Relaxed point defects in LaCu3Ga2Rh2O12 (Pn-3)

Each is one defect in a periodic cell, named by the atoms that it adds and removes. Nearby atoms may have rearranged, and its site needn't be the most stable one. Unless it was free, the lattice is the bulk crystal's, which may come from another functional.

One Cu vacancy (Cu11Ga8La4O48Rh8, net moment 2.9 μB), relaxed in r2SCAN:
79
Lattice="7.3875 7.3875 0 7.3875 0 7.3875 -14.7749 -14.7749 -14.7749" pbc="T T T"
O -6.793 -7.841 -12.943
O -10.645 -12.945 -11.655
O -9.207 -10.517 -11.556
Ga -3.699 -7.378 -11.074
O -5.52 -6.792 -10.611
O -6.916 -9.255 -10.505
O -7.973 -11.542 -9.249
Cu -5.541 -9.234 -9.234
O -3.108 -6.926 -9.249
Cu -1.847 -5.541 -9.229
O -3.116 -4.16 -9.212
O -4.165 -9.255 -7.964
O -6.916 -9.213 -7.964
O -5.52 -11.676 -7.857
O -5.561 -6.792 -7.857
Rh -7.384 -11.086 -7.385
Rh -3.697 -7.383 -7.385
O -1.85 -7.955 -6.906
O -1.843 -3.126 -6.906
O -0.457 -5.573 -6.809
O -3.236 -5.508 -6.809
O -4.272 -10.609 -5.562
O 0.578 -0.472 -5.562
Cu -5.541 -9.234 -5.544
Cu -1.847 -9.232 -5.541
O -4.288 -7.841 -5.526
La -5.537 -5.541 -5.541
Cu -1.847 -5.541 -5.541
La 1.844 -5.541 -5.541
O 0.595 -3.241 -5.526
Cu -1.847 -1.849 -5.541
O -3.236 -5.573 -4.272
O -0.457 -5.508 -4.272
O -1.843 -7.955 -4.175
O -1.85 -3.126 -4.175
Rh -3.688 -11.054 -3.69
Rh 0.004 -7.383 -3.696
Ga 0.025 -3.655 -3.678
Rh -0.006 -0.027 -3.69
Ga 3.669 -0.039 -3.678
Rh 3.69 3.689 -3.696
O 1.847 -4.268 -3.257
O 1.847 0.574 -3.257
O 3.408 -1.853 -3.144
O 0.286 -1.841 -3.144
Cu -1.847 -5.541 -1.853
O -0.577 -4.16 -1.87
O 4.271 0.466 -1.87
O -0.586 -6.926 -1.833
Cu 1.847 -5.514 -1.847
La -1.835 -1.847 -1.847
La 5.529 -1.847 -1.847
Cu 1.847 1.82 -1.847
O 4.28 3.233 -1.833
O 0.286 -1.853 -0.55
O 3.408 -1.841 -0.55
O 1.847 -4.268 -0.437
O 1.847 0.574 -0.437
Ga 0.005 -7.378 -0.007
Ga 3.669 -3.655 -0.016
Ga 0.025 -0.039 -0.016
Rh 3.7 -0.027 -0.004
Ga 3.689 3.684 -0.007
Rh 7.382 3.721 -0.004
O 5.568 -0.564 0.475
O 5.513 4.258 0.475
O 6.951 1.83 0.574
O 4.13 1.863 0.574
O 3.099 -3.241 1.832
Cu 5.541 1.847 1.847
O 3.115 -0.472 1.869
O 7.966 4.166 1.869
Cu 9.234 5.541 1.851
O 6.951 1.863 3.12
O 5.513 -0.564 3.219
Ga 7.392 3.684 3.701
O 9.214 3.099 4.163
O 10.61 5.562 4.27
O 6.81 0.466 5.563
